Relaxed structures from a DFT study of the reaction O-H* + BCl3 → O-BCl2* + HCl (first ligand exchange) on amorphous SiO2 with 4.1 OH per nm²

They can include metastable forms and reference structures, such as a clean host or a free molecule. Learned potentials proposed many of the starting structures, and made any amorphous part.

A slab (BCl3H12O60Si29), relaxed in r2SCAN+rVV10 with the first 34 atoms held:
105
Lattice="12.0481 0 0 -0.1842 12.0409 0 0 0 25" pbc="T T F"
H 6.495 8.504 6
H 1.397 2.37 6.221
H 5.891 4.253 6.189
H 11.44 11.547 6.235
O 0.269 11.591 6.618
O 0.771 2.226 6.933
O 8.161 3.645 7.092
H 10.633 4.226 7.212
Si 6.606 3.958 7.436
Si 6.571 8.685 7.449
Si 0.771 0.764 7.654
O 7.192 10.182 7.744
H 2.94 4.14 7.884
Si 9.444 3.98 8.027
O 5.941 2.668 8.148
O 7.549 7.546 8.092
O 5.076 8.57 8.086
O 2.237 0.405 8.21
O 6.488 5.182 8.481
O 9.145 0.083 8.704
O 11.695 0.874 8.784
O 9.067 5.368 8.81
O 3.884 10.753 8.875
O 9.703 2.679 8.951
Si 7.654 6.183 8.968
Si 7.948 10.878 9.001
Si 3.326 0.06 9.347
Si 10.2 1.178 9.301
Si 4.285 9.267 9.312
O 8.806 9.659 9.647
O 2.968 8.441 9.835
O 6.863 11.426 10.101
O 5.329 9.28 10.562
O 2.308 11.819 10.685
Si 3.009 4.298 9.33
O 3.003 5.892 9.465
O 4.473 1.166 9.663
Si 5.358 2.521 9.664
O 4.382 3.753 9.985
O 1.808 3.58 10.149
O 7.332 6.411 10.542
Si 2.841 7.022 10.578
O 6.529 2.648 10.802
O 10.34 1.081 10.902
Si 9.202 9.477 11.215
O 1.399 6.791 11.282
O 10.696 9.98 11.477
O 11.743 3.251 11.55
O 4.127 7.034 11.58
O 9.066 3.185 11.737
Si 1.311 3.305 11.67
O 8.998 7.966 11.729
Si 7.106 11.488 11.709
Si 10.465 2.348 11.911
Si 4.951 8.407 11.913
O 7.937 0.876 12.044
Si 7.632 2.455 11.968
Si 7.65 7.094 11.966
Si 2.008 0.282 12.139
O 8.191 10.376 12.098
O 1.968 1.914 12.219
O 0.325 11.794 12.336
O 6.402 8.007 12.48
O 1.699 4.571 12.63
Si 1.163 6.112 12.746
O 5.868 11.327 12.743
Si 11.457 10.554 12.781
O 3.975 9.264 12.865
O 7.917 6.079 13.199
O 11.693 6.137 13.326
O 0.28 9.309 13.315
O 2.74 11.608 13.27
O 10.692 1.814 13.409
O 7.214 2.81 13.508
O 1.955 7.149 13.726
O 10.41 11.191 13.859
Si 3.344 10.269 13.97
Si 1.154 8.43 14.37
Si 5.914 11.337 14.394
Si 10.358 0.644 14.471
Si 8.141 6.553 14.744
O 8.767 0.859 14.789
Si 7.464 1.811 14.77
O 6.21 0.826 14.908
Si 11.256 6.463 14.885
O 9.703 6.881 14.938
O 2.276 9.47 14.893
O 4.543 10.726 14.941
O 7.127 10.406 14.95
H 7.99 10.83 15.022
H 7.24 8.667 15.099
O 7.202 7.713 15.295
O 0.092 7.754 15.389
O 7.699 5.274 15.701
O 11.248 0.731 15.799
H 7.629 3.928 15.757
O 11.576 5.16 15.766
O 7.574 2.889 16.026
H 10.937 4.761 16.367
H 11.016 1.4 16.458
H 7.391 5.513 16.591
B 8.004 2.693 17.478
Cl 9.854 3.076 17.55
Cl 7.679 0.981 17.956
Cl 7.09 3.944 18.46

A slab (BCl3H12O60Si29), relaxed in r2SCAN+rVV10 with the first 34 atoms held:
105
Lattice="12.0481 0 0 -0.1842 12.0409 0 0 0 25" pbc="T T F"
H 6.495 8.504 6
H 1.397 2.37 6.221
H 5.891 4.253 6.189
H 11.44 11.547 6.235
O 0.269 11.591 6.618
O 0.771 2.226 6.933
O 8.161 3.645 7.092
H 10.633 4.226 7.212
Si 6.606 3.958 7.436
Si 6.571 8.685 7.449
Si 0.771 0.764 7.654
O 7.192 10.182 7.744
H 2.94 4.14 7.884
Si 9.444 3.98 8.027
O 5.941 2.668 8.148
O 7.549 7.546 8.092
O 5.076 8.57 8.086
O 2.237 0.405 8.21
O 6.488 5.182 8.481
O 9.145 0.083 8.704
O 11.695 0.874 8.784
O 9.067 5.368 8.81
O 3.884 10.753 8.875
O 9.703 2.679 8.951
Si 7.654 6.183 8.968
Si 7.948 10.878 9.001
Si 3.326 0.06 9.347
Si 10.2 1.178 9.301
Si 4.285 9.267 9.312
O 8.806 9.659 9.647
O 2.968 8.441 9.835
O 6.863 11.426 10.101
O 5.329 9.28 10.562
O 2.308 11.819 10.685
Si 3.009 4.297 9.329
O 3.004 5.892 9.464
O 4.473 1.165 9.663
Si 5.359 2.52 9.664
O 4.382 3.753 9.985
O 1.808 3.579 10.148
O 7.332 6.411 10.542
Si 2.841 7.022 10.577
O 6.529 2.649 10.801
O 10.339 1.08 10.902
Si 9.201 9.477 11.215
O 1.399 6.79 11.279
O 10.696 9.98 11.478
O 11.744 3.249 11.55
O 4.127 7.034 11.58
O 9.066 3.185 11.736
Si 1.311 3.304 11.67
O 8.998 7.967 11.729
Si 7.106 11.487 11.71
Si 10.465 2.347 11.911
Si 4.951 8.407 11.913
O 7.935 0.877 12.045
Si 7.632 2.456 11.967
Si 7.65 7.095 11.966
Si 2.007 0.281 12.139
O 8.191 10.376 12.097
O 1.968 1.913 12.22
O 0.323 11.795 12.334
O 6.402 8.006 12.48
O 1.699 4.571 12.629
Si 1.163 6.111 12.743
O 5.867 11.325 12.744
Si 11.457 10.555 12.781
O 3.975 9.263 12.866
O 7.918 6.079 13.199
O 11.691 6.136 13.32
O 0.279 9.309 13.316
O 2.736 11.606 13.27
O 10.69 1.814 13.409
O 7.215 2.812 13.507
O 1.953 7.147 13.726
O 10.412 11.191 13.86
Si 3.342 10.267 13.97
Si 1.152 8.428 14.37
Si 5.911 11.34 14.395
Si 10.356 0.644 14.472
Si 8.139 6.551 14.745
O 8.765 0.858 14.789
Si 7.463 1.814 14.769
O 6.207 0.83 14.907
Si 11.258 6.454 14.881
O 9.703 6.861 14.949
O 2.275 9.466 14.894
O 4.54 10.728 14.941
O 7.127 10.415 14.957
H 7.254 8.674 15.097
H 7.975 10.858 15.073
O 7.21 7.721 15.292
O 0.089 7.748 15.386
O 11.589 5.142 15.746
O 7.673 5.276 15.697
O 11.242 0.734 15.801
H 7.625 3.934 15.758
O 7.578 2.892 16.025
H 10.973 4.772 16.388
H 11.008 1.404 16.459
H 7.354 5.518 16.582
B 8.003 2.692 17.478
Cl 9.852 3.077 17.559
Cl 7.678 0.978 17.951
Cl 7.082 3.938 18.46

A slab (BCl3H12O60Si29), relaxed in r2SCAN+rVV10 with the first 34 atoms held:
105
Lattice="12.0481 0 0 -0.1842 12.0409 0 0 0 25" pbc="T T F"
H 6.495 8.504 6
H 1.397 2.37 6.221
H 5.891 4.253 6.189
H 11.44 11.547 6.236
O 0.269 11.59 6.618
O 0.771 2.226 6.933
O 8.161 3.645 7.092
H 10.634 4.226 7.212
Si 6.606 3.958 7.436
Si 6.571 8.685 7.449
Si 0.771 0.764 7.654
O 7.192 10.182 7.744
H 2.94 4.14 7.884
Si 9.444 3.98 8.027
O 5.941 2.668 8.148
O 7.549 7.546 8.092
O 5.076 8.57 8.086
O 2.237 0.405 8.21
O 6.488 5.182 8.481
O 9.145 0.083 8.704
O 11.695 0.874 8.784
O 9.067 5.368 8.81
O 3.884 10.753 8.875
O 9.703 2.679 8.951
Si 7.654 6.183 8.968
Si 7.948 10.878 9
Si 3.326 0.06 9.346
Si 10.2 1.178 9.301
Si 4.285 9.267 9.312
O 8.806 9.659 9.647
O 2.968 8.441 9.835
O 6.863 11.426 10.101
O 5.329 9.28 10.562
O 2.308 11.819 10.685
Si 3.007 4.297 9.331
O 2.999 5.892 9.465
O 4.473 1.166 9.663
Si 5.361 2.52 9.667
O 4.38 3.751 9.986
O 1.804 3.589 10.158
O 7.312 6.423 10.531
Si 2.848 7.022 10.578
O 6.528 2.646 10.808
O 10.338 1.081 10.903
Si 9.204 9.472 11.213
O 1.409 6.792 11.295
O 10.699 9.974 11.486
O 11.733 3.255 11.556
O 4.136 7.03 11.577
Si 1.3 3.305 11.675
O 8.993 7.96 11.715
Si 7.106 11.481 11.707
O 9.056 3.172 11.774
Si 10.46 2.34 11.925
Si 4.956 8.406 11.914
Si 7.616 2.449 11.993
Si 7.645 7.088 11.958
Si 2.014 0.28 12.142
O 7.926 0.87 12.052
O 8.202 10.377 12.099
O 1.958 1.913 12.221
O 0.338 11.778 12.356
O 6.404 8.004 12.494
O 1.687 4.569 12.648
O 5.872 11.285 12.733
Si 1.177 6.118 12.759
Si 11.448 10.554 12.794
O 3.962 9.257 12.853
O 7.919 6.032 13.148
O 0.263 9.298 13.332
O 2.766 11.622 13.269
O 10.725 1.795 13.411
O 11.71 6.146 13.356
O 7.165 2.793 13.524
O 1.967 7.156 13.741
O 10.395 11.193 13.867
Si 3.364 10.277 13.963
Si 1.18 8.451 14.372
Si 5.947 11.266 14.386
Si 10.34 0.651 14.489
Si 8.236 6.435 14.698
O 9.691 7.158 14.729
H 8.034 10.49 14.703
O 8.761 0.909 14.786
Si 7.418 1.796 14.791
Si 11.199 6.615 14.847
O 6.211 0.755 14.893
O 2.285 9.496 14.891
O 7.119 10.272 14.911
O 4.566 10.682 14.944
H 7.031 8.287 15.199
O 7.107 7.338 15.376
O 0.138 7.779 15.424
O 8.376 5.035 15.55
O 11.216 0.743 15.825
H 7.676 3.825 15.839
O 11.127 5.344 15.855
H 9.234 4.917 16.006
O 7.407 2.842 16.087
H 10.887 1.327 16.525
H 11.825 5.141 16.481
B 7.826 2.54 17.559
Cl 9.679 2.932 17.626
Cl 7.529 0.78 17.875
Cl 6.907 3.684 18.606

A slab (H12O60Si29), relaxed in r2SCAN+rVV10 with the first 34 atoms held:
101
Lattice="12.0481 0 0 -0.1842 12.0409 0 0 0 25" pbc="T T F"
H 6.495 8.504 6
H 1.397 2.37 6.221
H 5.891 4.253 6.189
H 11.44 11.547 6.236
O 0.269 11.59 6.618
O 0.771 2.226 6.933
O 8.161 3.645 7.092
H 10.634 4.226 7.212
Si 6.606 3.958 7.436
Si 6.571 8.685 7.449
Si 0.771 0.764 7.654
O 7.192 10.182 7.744
H 2.94 4.14 7.884
Si 9.444 3.98 8.027
O 5.941 2.668 8.148
O 7.549 7.546 8.092
O 5.076 8.57 8.086
O 2.237 0.405 8.21
O 6.488 5.182 8.481
O 9.145 0.083 8.704
O 11.695 0.874 8.784
O 9.067 5.368 8.81
O 3.884 10.753 8.875
O 9.703 2.679 8.951
Si 7.654 6.183 8.968
Si 7.948 10.878 9
Si 3.326 0.06 9.346
Si 10.2 1.178 9.301
Si 4.285 9.267 9.312
O 8.806 9.659 9.647
O 2.968 8.441 9.835
O 6.863 11.426 10.101
O 5.329 9.28 10.562
O 2.308 11.819 10.685
Si 3.017 4.295 9.329
O 3.015 5.892 9.454
O 4.471 1.164 9.661
Si 5.367 2.515 9.67
O 4.385 3.747 9.988
O 1.809 3.596 10.157
O 7.322 6.419 10.536
Si 2.854 7.018 10.568
O 6.53 2.625 10.81
O 10.353 1.095 10.902
Si 9.196 9.473 11.215
O 1.41 6.78 11.273
O 11.73 3.278 11.55
O 10.683 9.995 11.5
O 4.136 7.026 11.574
Si 1.298 3.309 11.67
O 9.001 7.96 11.715
Si 7.107 11.491 11.705
O 9.044 3.181 11.779
Si 10.453 2.363 11.914
Si 4.96 8.4 11.91
O 7.965 0.863 12.032
Si 7.609 2.435 12.011
Si 7.655 7.083 11.966
Si 2.012 0.279 12.143
O 8.18 10.363 12.103
O 1.947 1.913 12.218
O 0.337 11.778 12.375
O 6.407 7.998 12.49
O 1.69 4.568 12.651
Si 1.18 6.119 12.74
O 5.864 11.323 12.726
O 3.963 9.254 12.846
Si 11.428 10.57 12.813
O 7.941 6.051 13.17
O 11.715 6.14 13.343
O 2.767 11.621 13.268
O 10.729 1.828 13.405
O 0.227 9.307 13.363
O 7.132 2.757 13.523
O 1.966 7.169 13.713
O 10.371 11.218 13.883
Si 3.371 10.273 13.956
Si 1.174 8.449 14.366
Si 5.952 11.278 14.378
Si 10.302 0.697 14.47
H 8.015 10.418 14.489
Si 8.236 6.459 14.73
O 8.742 0.924 14.801
Si 11.197 6.601 14.833
O 9.705 7.181 14.758
Si 7.385 1.847 14.874
O 2.282 9.496 14.882
O 7.136 10.265 14.856
O 4.575 10.669 14.936
O 6.223 0.729 14.951
H 7.027 8.337 15.132
O 7.112 7.401 15.368
O 0.154 7.749 15.422
O 8.345 5.108 15.63
O 11.247 0.953 15.759
O 11.111 5.31 15.828
H 11.843 4.696 15.908
H 9.251 4.924 15.926
H 7.544 3.695 16.069
O 7.328 2.749 16.186
H 11.082 0.459 16.563

A slab (BCl2H11O60Si29), relaxed in r2SCAN+rVV10 with the first 34 atoms held:
103
Lattice="12.0481 0 0 -0.1842 12.0409 0 0 0 25" pbc="T T F"
H 6.495 8.504 6
H 1.397 2.37 6.221
H 5.891 4.253 6.189
H 11.44 11.547 6.235
O 0.269 11.591 6.618
O 0.771 2.226 6.933
O 8.161 3.645 7.092
H 10.633 4.226 7.212
Si 6.606 3.958 7.436
Si 6.571 8.685 7.449
Si 0.771 0.764 7.654
O 7.192 10.182 7.744
H 2.94 4.14 7.884
Si 9.444 3.98 8.027
O 5.941 2.668 8.148
O 7.549 7.546 8.092
O 5.076 8.57 8.086
O 2.237 0.405 8.21
O 6.488 5.182 8.481
O 9.145 0.083 8.704
O 11.695 0.874 8.784
O 9.067 5.368 8.81
O 3.884 10.753 8.875
O 9.703 2.679 8.951
Si 7.654 6.183 8.968
Si 7.948 10.878 9.001
Si 3.326 0.06 9.347
Si 10.2 1.178 9.301
Si 4.285 9.267 9.312
O 8.806 9.659 9.647
O 2.968 8.441 9.835
O 6.863 11.426 10.101
O 5.329 9.28 10.562
O 2.308 11.819 10.685
Si 3.016 4.296 9.33
O 3.016 5.892 9.458
O 4.471 1.164 9.66
Si 5.366 2.514 9.67
O 4.384 3.746 9.988
O 1.806 3.598 10.155
O 7.322 6.42 10.536
Si 2.853 7.02 10.571
O 6.528 2.618 10.812
O 10.355 1.098 10.902
Si 9.198 9.472 11.214
O 1.409 6.785 11.277
O 10.686 9.996 11.493
O 11.733 3.281 11.56
O 4.136 7.029 11.576
Si 1.303 3.313 11.671
O 9.002 7.96 11.714
Si 7.108 11.491 11.705
O 9.041 3.183 11.771
Si 10.451 2.37 11.907
Si 4.961 8.402 11.911
O 7.97 0.861 12.04
Si 7.609 2.434 12.012
Si 7.656 7.082 11.967
Si 2.015 0.283 12.142
O 8.185 10.364 12.103
O 1.955 1.915 12.209
O 0.337 11.786 12.382
O 6.409 8.001 12.488
O 1.702 4.573 12.646
Si 1.183 6.121 12.745
O 5.866 11.322 12.725
O 3.965 9.259 12.846
Si 11.434 10.567 12.804
O 7.94 6.05 13.169
O 11.719 6.134 13.348
O 2.765 11.625 13.271
O 10.713 1.824 13.4
O 0.232 9.31 13.359
O 7.139 2.759 13.525
O 1.969 7.174 13.715
O 10.369 11.216 13.873
Si 3.371 10.276 13.958
Si 10.281 0.683 14.444
Si 1.174 8.45 14.371
Si 5.955 11.275 14.379
H 8.013 10.39 14.482
Si 8.238 6.462 14.73
O 8.755 0.951 14.836
Si 11.195 6.598 14.838
O 9.705 7.186 14.751
O 6.235 0.727 14.947
Si 7.381 1.86 14.884
O 2.279 9.502 14.882
O 7.134 10.257 14.855
O 4.574 10.676 14.937
H 7.031 8.342 15.145
O 7.109 7.4 15.362
O 0.149 7.753 15.42
Cl 1.1 2.686 15.51
O 8.351 5.109 15.626
O 11.194 0.813 15.791
H 11.809 4.646 15.836
O 11.11 5.311 15.832
H 9.257 4.942 15.936
H 7.533 3.71 16.076
O 7.305 2.766 16.189
B 0.187 1.41 16.36
Cl 0.716 0.955 17.956

A slab (BCl2H11O60Si29), relaxed in r2SCAN+rVV10 with the first 34 atoms held:
103
Lattice="12.0481 0 0 -0.1842 12.0409 0 0 0 25" pbc="T T F"
H 6.495 8.504 6
H 1.397 2.37 6.221
H 5.891 4.253 6.189
H 11.44 11.547 6.235
O 0.269 11.591 6.618
O 0.771 2.226 6.933
O 8.161 3.645 7.092
H 10.633 4.226 7.212
Si 6.606 3.958 7.436
Si 6.571 8.685 7.449
Si 0.771 0.764 7.654
O 7.192 10.182 7.744
H 2.94 4.14 7.884
Si 9.444 3.98 8.027
O 5.941 2.668 8.148
O 7.549 7.546 8.092
O 5.076 8.57 8.086
O 2.237 0.405 8.21
O 6.488 5.182 8.481
O 9.145 0.083 8.704
O 11.695 0.874 8.784
O 9.067 5.368 8.81
O 3.884 10.753 8.875
O 9.703 2.679 8.951
Si 7.654 6.183 8.968
Si 7.948 10.878 9.001
Si 3.326 0.06 9.347
Si 10.2 1.178 9.301
Si 4.285 9.267 9.312
O 8.806 9.659 9.647
O 2.968 8.441 9.835
O 6.863 11.426 10.101
O 5.329 9.28 10.562
O 2.308 11.819 10.685
Si 3.014 4.296 9.33
O 3.013 5.892 9.458
O 4.471 1.164 9.66
Si 5.365 2.515 9.67
O 4.382 3.746 9.988
O 1.803 3.598 10.155
O 7.323 6.42 10.536
Si 2.853 7.02 10.572
O 6.527 2.624 10.811
O 10.355 1.098 10.902
Si 9.198 9.473 11.214
O 1.41 6.785 11.279
O 10.686 9.997 11.494
O 11.732 3.28 11.563
O 4.137 7.028 11.576
Si 1.302 3.313 11.672
O 9.002 7.961 11.714
Si 7.108 11.492 11.705
O 9.041 3.184 11.774
Si 10.45 2.369 11.909
Si 4.961 8.402 11.911
O 7.969 0.864 12.032
Si 7.608 2.436 12.01
Si 7.656 7.083 11.966
Si 2.015 0.283 12.142
O 8.186 10.367 12.104
O 1.955 1.915 12.21
O 0.337 11.786 12.379
O 6.409 8.001 12.488
O 1.701 4.572 12.648
Si 1.184 6.12 12.747
O 5.868 11.325 12.729
O 3.966 9.259 12.846
Si 11.44 10.563 12.803
O 7.94 6.05 13.169
O 11.719 6.137 13.348
O 0.242 9.305 13.348
O 2.765 11.624 13.27
O 10.711 1.819 13.401
O 7.137 2.756 13.524
O 1.971 7.169 13.719
O 10.383 11.208 13.883
Si 3.371 10.275 13.957
Si 10.279 0.675 14.442
Si 1.178 8.448 14.369
Si 5.952 11.278 14.383
H 8.016 10.411 14.529
Si 8.238 6.462 14.729
O 9.704 7.189 14.749
O 8.743 0.923 14.812
Si 11.195 6.604 14.837
Si 7.383 1.852 14.879
O 2.282 9.5 14.882
O 7.126 10.257 14.864
O 4.572 10.677 14.937
O 6.227 0.73 14.952
H 7.027 8.339 15.144
O 7.108 7.398 15.364
O 0.148 7.759 15.417
Cl 1.089 2.677 15.534
O 8.354 5.109 15.625
O 11.165 0.823 15.803
O 11.111 5.319 15.835
H 11.826 4.672 15.859
H 9.259 4.947 15.942
H 7.553 3.703 16.07
O 7.341 2.755 16.188
B 0.087 1.495 16.416
Cl 0.424 1.234 18.105

A slab (BCl2H11O60Si29), relaxed in r2SCAN+rVV10 with the first 34 atoms held:
103
Lattice="12.0481 0 0 -0.1842 12.0409 0 0 0 25" pbc="T T F"
H 6.495 8.504 6
H 1.397 2.37 6.221
H 5.891 4.253 6.189
H 11.44 11.547 6.235
O 0.269 11.591 6.618
O 0.771 2.226 6.933
O 8.161 3.645 7.092
H 10.633 4.226 7.212
Si 6.606 3.958 7.436
Si 6.571 8.685 7.449
Si 0.771 0.764 7.654
O 7.192 10.182 7.744
H 2.94 4.14 7.884
Si 9.444 3.98 8.027
O 5.941 2.668 8.148
O 7.549 7.546 8.092
O 5.076 8.57 8.086
O 2.237 0.405 8.21
O 6.488 5.182 8.481
O 9.145 0.083 8.704
O 11.695 0.874 8.784
O 9.067 5.368 8.81
O 3.884 10.753 8.875
O 9.703 2.679 8.951
Si 7.654 6.183 8.968
Si 7.948 10.878 9.001
Si 3.326 0.06 9.347
Si 10.2 1.178 9.301
Si 4.285 9.267 9.312
O 8.806 9.659 9.647
O 2.968 8.441 9.835
O 6.863 11.426 10.101
O 5.329 9.28 10.562
O 2.308 11.819 10.685
Si 3.011 4.291 9.331
O 2.99 5.887 9.474
O 4.47 1.166 9.66
Si 5.367 2.516 9.67
O 4.385 3.75 9.986
O 1.805 3.574 10.149
O 7.321 6.415 10.537
Si 2.843 7.024 10.58
O 6.53 2.625 10.811
O 10.354 1.092 10.902
Si 9.202 9.47 11.212
O 1.403 6.8 11.301
O 10.697 9.976 11.485
O 11.733 3.273 11.562
O 4.13 7.031 11.58
Si 1.301 3.304 11.667
O 9.001 7.958 11.715
Si 7.113 11.491 11.704
O 9.05 3.179 11.773
Si 10.456 2.355 11.921
Si 4.957 8.404 11.91
O 7.966 0.864 12.039
Si 7.615 2.438 12.009
Si 7.651 7.087 11.963
Si 2.016 0.28 12.144
O 8.19 10.365 12.098
O 1.952 1.913 12.222
O 0.342 11.774 12.371
O 6.405 8.003 12.485
O 1.706 4.572 12.629
O 5.871 11.32 12.725
Si 1.192 6.115 12.763
O 3.965 9.26 12.849
Si 11.434 10.562 12.798
O 7.93 6.064 13.18
O 2.777 11.629 13.269
O 10.724 1.817 13.412
O 11.726 6.112 13.386
O 0.24 9.303 13.354
O 7.148 2.77 13.523
O 1.969 7.172 13.735
O 10.355 11.202 13.845
Si 3.383 10.286 13.959
Si 1.189 8.466 14.372
Si 5.966 11.289 14.377
Si 10.317 0.662 14.474
H 8.048 10.47 14.541
Si 8.218 6.517 14.726
O 9.706 7.203 14.747
O 8.77 0.951 14.83
Si 11.201 6.65 14.836
O 6.243 0.742 14.941
Si 7.406 1.861 14.874
O 2.295 9.51 14.887
O 7.156 10.285 14.859
O 4.591 10.679 14.936
H 7.069 8.447 15.113
O 7.123 7.503 15.339
O 0.155 7.783 15.432
O 8.279 5.177 15.65
O 11.282 0.688 15.763
O 11.129 5.397 15.907
H 7.5 3.724 16.047
Cl 1.546 4.263 15.993
H 9.098 5.075 16.149
O 7.338 2.771 16.181
H 11.222 1.408 16.398
B 11.924 4.468 16.449
Cl 11.207 3.411 17.672

A slab (BCl2H11O60Si29), relaxed in r2SCAN+rVV10 with the first 34 atoms held:
103
Lattice="12.0481 0 0 -0.1842 12.0409 0 0 0 25" pbc="T T F"
H 6.495 8.504 6
H 1.397 2.37 6.221
H 5.891 4.253 6.189
H 11.44 11.547 6.236
O 0.269 11.59 6.618
O 0.771 2.226 6.933
O 8.161 3.645 7.092
H 10.634 4.226 7.212
Si 6.606 3.958 7.436
Si 6.571 8.685 7.449
Si 0.771 0.764 7.654
O 7.192 10.182 7.744
H 2.94 4.14 7.884
Si 9.444 3.98 8.027
O 5.941 2.668 8.148
O 7.549 7.546 8.092
O 5.076 8.57 8.086
O 2.237 0.405 8.21
O 6.488 5.182 8.481
O 9.145 0.083 8.704
O 11.695 0.874 8.784
O 9.067 5.368 8.81
O 3.884 10.753 8.875
O 9.703 2.679 8.951
Si 7.654 6.183 8.968
Si 7.948 10.878 9
Si 3.326 0.06 9.346
Si 10.2 1.178 9.301
Si 4.285 9.267 9.312
O 8.806 9.659 9.647
O 2.968 8.441 9.835
O 6.863 11.426 10.101
O 5.329 9.28 10.562
O 2.308 11.819 10.685
Si 3.014 4.296 9.33
O 3.014 5.892 9.458
O 4.471 1.164 9.66
Si 5.365 2.515 9.67
O 4.383 3.746 9.988
O 1.804 3.598 10.155
O 7.323 6.42 10.536
Si 2.853 7.02 10.572
O 6.527 2.621 10.812
O 10.355 1.098 10.902
Si 9.198 9.473 11.214
O 1.41 6.785 11.279
O 10.687 9.997 11.494
O 11.733 3.281 11.563
O 4.137 7.028 11.576
Si 1.303 3.313 11.672
O 9.003 7.961 11.714
Si 7.109 11.49 11.705
O 9.041 3.184 11.771
Si 10.451 2.37 11.908
Si 4.962 8.401 11.911
O 7.969 0.862 12.037
Si 7.609 2.435 12.011
Si 7.657 7.083 11.966
Si 2.016 0.283 12.142
O 8.187 10.366 12.103
O 1.956 1.915 12.209
O 0.338 11.786 12.382
O 6.409 8 12.488
O 1.703 4.573 12.646
Si 1.185 6.121 12.747
O 5.868 11.321 12.728
O 3.965 9.258 12.846
Si 11.437 10.565 12.804
O 7.942 6.05 13.168
O 2.767 11.625 13.27
O 10.709 1.822 13.401
O 11.721 6.134 13.351
O 0.236 9.307 13.355
O 7.14 2.759 13.524
O 1.971 7.172 13.718
O 10.376 11.212 13.879
Si 3.371 10.276 13.957
Si 10.28 0.679 14.443
Si 1.176 8.45 14.371
Si 5.954 11.276 14.381
H 8.022 10.417 14.539
Si 8.24 6.46 14.729
O 8.749 0.936 14.826
Si 11.197 6.6 14.84
O 9.707 7.185 14.752
O 6.23 0.729 14.947
Si 7.381 1.856 14.881
O 2.28 9.503 14.882
O 7.129 10.258 14.865
O 4.574 10.675 14.937
H 7.032 8.338 15.143
O 7.111 7.398 15.363
O 0.15 7.756 15.421
Cl 1.091 2.685 15.506
O 8.355 5.106 15.624
O 11.18 0.821 15.797
O 11.113 5.315 15.839
H 11.824 4.663 15.859
H 9.26 4.943 15.938
H 7.543 3.706 16.072
O 7.319 2.761 16.188
B 0.127 1.473 16.39
Cl 0.539 1.155 18.052

A slab (BCl2H11O60Si29), relaxed in r2SCAN+rVV10 with the first 34 atoms held:
103
Lattice="12.0481 0 0 -0.1842 12.0409 0 0 0 25" pbc="T T F"
H 6.495 8.504 6
H 1.397 2.37 6.221
H 5.891 4.253 6.189
H 11.44 11.547 6.236
O 0.269 11.59 6.618
O 0.771 2.226 6.933
O 8.161 3.645 7.092
H 10.634 4.226 7.212
Si 6.606 3.958 7.436
Si 6.571 8.685 7.449
Si 0.771 0.764 7.654
O 7.192 10.182 7.744
H 2.94 4.14 7.884
Si 9.444 3.98 8.027
O 5.941 2.668 8.148
O 7.549 7.546 8.092
O 5.076 8.57 8.086
O 2.237 0.405 8.21
O 6.488 5.182 8.481
O 9.145 0.083 8.704
O 11.695 0.874 8.784
O 9.067 5.368 8.81
O 3.884 10.753 8.875
O 9.703 2.679 8.951
Si 7.654 6.183 8.968
Si 7.948 10.878 9
Si 3.326 0.06 9.346
Si 10.2 1.178 9.301
Si 4.285 9.267 9.312
O 8.806 9.659 9.647
O 2.968 8.441 9.835
O 6.863 11.426 10.101
O 5.329 9.28 10.562
O 2.308 11.819 10.685
Si 3.013 4.295 9.33
O 3.006 5.891 9.456
O 4.472 1.165 9.661
Si 5.363 2.517 9.67
O 4.386 3.752 9.987
O 1.812 3.58 10.152
O 7.312 6.425 10.529
Si 2.848 7.018 10.573
O 6.519 2.622 10.827
O 10.328 1.086 10.904
Si 9.205 9.468 11.212
O 1.408 6.782 11.279
O 11.73 3.262 11.535
O 10.692 9.985 11.497
O 4.14 7.023 11.568
Si 1.3 3.305 11.668
O 8.996 7.959 11.71
Si 7.103 11.476 11.703
O 9.038 3.173 11.767
Si 10.452 2.359 11.908
Si 4.958 8.398 11.91
Si 7.607 2.44 12.015
Si 7.65 7.082 11.96
Si 2.008 0.274 12.144
O 7.922 0.858 12.092
O 8.197 10.37 12.101
O 1.947 1.908 12.221
O 0.33 11.779 12.373
O 6.407 8.002 12.492
O 1.691 4.567 12.636
Si 1.171 6.116 12.749
O 5.855 11.26 12.706
O 3.956 9.245 12.848
Si 11.432 10.56 12.813
O 7.931 6.028 13.14
O 11.71 6.144 13.338
O 2.76 11.61 13.27
O 10.712 1.827 13.4
O 0.235 9.309 13.368
O 7.171 2.783 13.553
O 1.967 7.166 13.714
O 10.358 11.214 13.869
Si 3.354 10.257 13.96
Si 1.162 8.432 14.38
H 8.009 10.319 14.443
Si 5.952 11.214 14.352
Si 10.358 0.682 14.478
Si 8.256 6.403 14.706
O 9.699 7.152 14.729
Si 7.414 1.792 14.826
O 6.258 0.688 14.88
O 8.819 0.999 14.9
Si 11.196 6.559 14.855
O 2.275 9.482 14.891
O 7.14 10.224 14.85
O 4.569 10.658 14.935
H 7.018 8.243 15.18
O 7.108 7.301 15.38
O 0.14 7.735 15.423
O 8.489 5.042 15.55
O 11.35 0.749 15.746
H 7.766 4.444 15.781
O 11.246 5.277 15.835
H 10.363 4.92 16.015
H 11.506 1.59 16.181
O 7.237 2.745 16.153
B 7.169 2.481 17.478
Cl 7.365 0.857 18.099
Cl 6.904 3.814 18.574
